Relaxed surfaces of YPdAg (Cmcm)

Miller indices refer to the conventional cell with roughly a = 4.6 Å, b = 9.6 Å, c = 5.7 Å. A slab's termination, or an adsorbate's site, needn't be the most stable one. Unless it was free, the lattice is the bulk crystal's, which may come from another functional.

A (011) slab (8 Ag, 8 Pd and 8 Y atoms), relaxed in r2SCAN:
24
Lattice="4.5305 0 0 0 11.1186 0 0 0 23.9631" pbc="T T F"
Pd 0 4.244 7.894
Y 2.265 10.612 8.172
Ag 2.265 2.693 8.324
Ag 0 8.34 8.376
Y 2.265 5.891 8.611
Pd 0 1.064 8.95
Pd 2.265 8.446 10.043
Y 0 3.575 10.517
Ag 2.265 1.234 10.759
Ag 0 6.82 10.763
Y 0 10.047 10.997
Pd 2.265 5.236 11.427
Pd 0 1.399 12.537
Y 2.265 7.707 12.966
Ag 0 5.402 13.204
Ag 2.265 10.934 13.201
Y 2.265 3.061 13.446
Pd 0 9.308 13.92
Pd 2.265 5.571 15.013
Y 0 0.745 15.352
Ag 0 3.942 15.639
Ag 2.265 9.413 15.587
Y 0 7.142 15.791
Pd 2.265 2.392 16.069

A (011) slab with H added as an adsorbate (16 Ag, 1 H, 16 Pd and 16 Y atoms), relaxed in r2SCAN with the first 24 atoms held:
49
Lattice="9.0611 0 0 0 11.1186 0 0 0 23.9631" pbc="T T F"
Pd 0 4.244 6.644
Pd 4.531 4.244 6.644
Y 2.265 10.612 6.922
Y 6.796 10.612 6.922
Ag 2.265 2.693 7.074
Ag 6.796 2.693 7.074
Ag 0 8.34 7.126
Ag 4.531 8.34 7.126
Y 2.265 5.891 7.361
Y 6.796 5.891 7.361
Pd 0 1.064 7.7
Pd 4.531 1.064 7.7
Pd 2.265 8.446 8.793
Pd 6.796 8.446 8.793
Y 0 3.575 9.267
Y 4.531 3.575 9.267
Ag 2.265 1.234 9.509
Ag 6.796 1.234 9.509
Ag 0 6.82 9.513
Ag 4.531 6.82 9.513
Y 0 10.047 9.747
Y 4.531 10.047 9.747
Pd 2.265 5.236 10.177
Pd 6.796 5.236 10.177
Pd 0.017 1.388 11.308
Pd 4.514 1.388 11.308
Y 2.265 7.699 11.726
Y 6.796 7.72 11.707
Ag 0.018 5.405 11.946
Ag 4.513 5.405 11.946
Ag 2.265 10.883 11.903
Ag 6.796 10.952 11.98
Y 6.796 3.029 12.202
Y 2.265 3.068 12.173
Pd 4.535 9.291 12.683
Pd 9.056 9.291 12.683
Pd 6.796 5.608 13.689
Pd 2.265 5.469 13.844
Y 0.055 0.728 14.129
Y 4.475 0.728 14.129
Ag 2.265 9.36 14.338
Ag 4.615 3.941 14.378
Ag 8.976 3.941 14.378
Ag 6.796 9.427 14.36
Y 0.024 7.107 14.55
Y 4.506 7.107 14.55
Pd 6.796 2.24 14.821
Pd 2.265 2.579 14.843
H 2.265 0.895 15.11

A (011) slab with H added as an adsorbate (16 Ag, 1 H, 16 Pd and 16 Y atoms), relaxed in r2SCAN with the first 24 atoms held:
49
Lattice="9.0611 0 0 0 11.1186 0 0 0 23.9631" pbc="T T F"
Pd 0 4.244 6.644
Pd 4.531 4.244 6.644
Y 2.265 10.612 6.922
Y 6.796 10.612 6.922
Ag 2.265 2.693 7.074
Ag 6.796 2.693 7.074
Ag 0 8.34 7.126
Ag 4.531 8.34 7.126
Y 2.265 5.891 7.361
Y 6.796 5.891 7.361
Pd 0 1.064 7.7
Pd 4.531 1.064 7.7
Pd 2.265 8.446 8.793
Pd 6.796 8.446 8.793
Y 0 3.575 9.267
Y 4.531 3.575 9.267
Ag 2.265 1.234 9.509
Ag 6.796 1.234 9.509
Ag 0 6.82 9.513
Ag 4.531 6.82 9.513
Y 0 10.047 9.747
Y 4.531 10.047 9.747
Pd 2.265 5.236 10.177
Pd 6.796 5.236 10.177
Pd 4.547 1.394 11.271
Pd 9.045 1.394 11.271
Y 2.265 7.727 11.658
Y 6.796 7.678 11.771
Ag 4.546 5.417 11.965
Ag 9.046 5.417 11.965
Ag 2.265 10.939 12.013
Ag 6.796 10.891 11.952
Y 2.265 3.016 12.165
Y 6.796 3.099 12.197
Pd 0.023 9.29 12.695
Pd 4.507 9.29 12.695
Pd 2.265 5.467 13.664
Pd 6.796 5.61 13.831
Y 4.59 0.741 14.073
Y 9.002 0.741 14.073
Ag 0.019 3.929 14.368
Ag 4.511 3.929 14.368
Ag 6.796 9.237 14.358
Ag 2.265 9.529 14.445
Y 0.198 7.156 14.602
Y 4.332 7.156 14.602
Pd 2.265 2.3 14.78
Pd 6.796 2.454 14.832
H 2.265 7.874 15.534
